Relaxed crystal structures

Li2BeF4 (Cmcm), relaxed in r2SCAN:
{"group": "Cmcm", "cell": {"a": 6.178, "b": 7.599, "c": 5.626}, "sites": [["Li", "4c", 0, 0.9939, 0.25], ["Li", "4c", 0, 0.6534, 0.25], ["Be", "4c", 0, 0.3331, 0.25], ["F", "8f", 0, 0.2094, 0.0287], ["F", "8g", 0.1942, 0.4614, 0.25]]}

Li2ZrF6 (Fddd), relaxed in r2SCAN:
{"group": "Fddd", "origin": 1, "cell": {"a": 5.599, "b": 16.857, "c": 9.595}, "sites": [["Zr", "8a", 0, 0, 0], ["Li", "16f", 0, 0.3383, 0], ["F", "16g", 0, 0, 0.2111], ["F", "32h", 0.2487, 0.0837, 0.9661]]}

Li2TiF6 (Fddd), relaxed in r2SCAN:
{"group": "Fddd", "origin": 1, "cell": {"a": 5.421, "b": 16.309, "c": 9.214}, "sites": [["Ti", "8a", 0, 0, 0], ["Li", "16f", 0, 0.3369, 0], ["F", "16g", 0, 0, 0.2044], ["F", "32h", 0.2419, 0.0804, 0.9741]]}

Li2SnF6 (Fddd), relaxed in r2SCAN:
{"group": "Fddd", "origin": 1, "cell": {"a": 5.58, "b": 16.753, "c": 9.332}, "sites": [["Sn", "8a", 0, 0, 0], ["Li", "16f", 0, 0.3389, 0], ["F", "16g", 0, 0, 0.2115], ["F", "32h", 0.2471, 0.0828, 0.9713]]}

LiScF4 (I-4m2), relaxed in r2SCAN:
{"group": "I-4m2", "cell": {"a": 4.03, "c": 9.441}, "sites": [["Sc", "2a", 0, 0, 0], ["Li", "2c", 0, 0.5, 0.25], ["F", "4e", 0, 0, 0.2091], ["F", "4f", 0, 0.5, 0.0278]]}

Li2PbF6 (Fddd), relaxed in r2SCAN:
{"group": "Fddd", "origin": 1, "cell": {"a": 5.713, "b": 17.191, "c": 9.513}, "sites": [["Pb", "8a", 0, 0, 0], ["Li", "16f", 0, 0.3393, 0], ["F", "16g", 0, 0, 0.2176], ["F", "32h", 0.2508, 0.085, 0.9638]]}
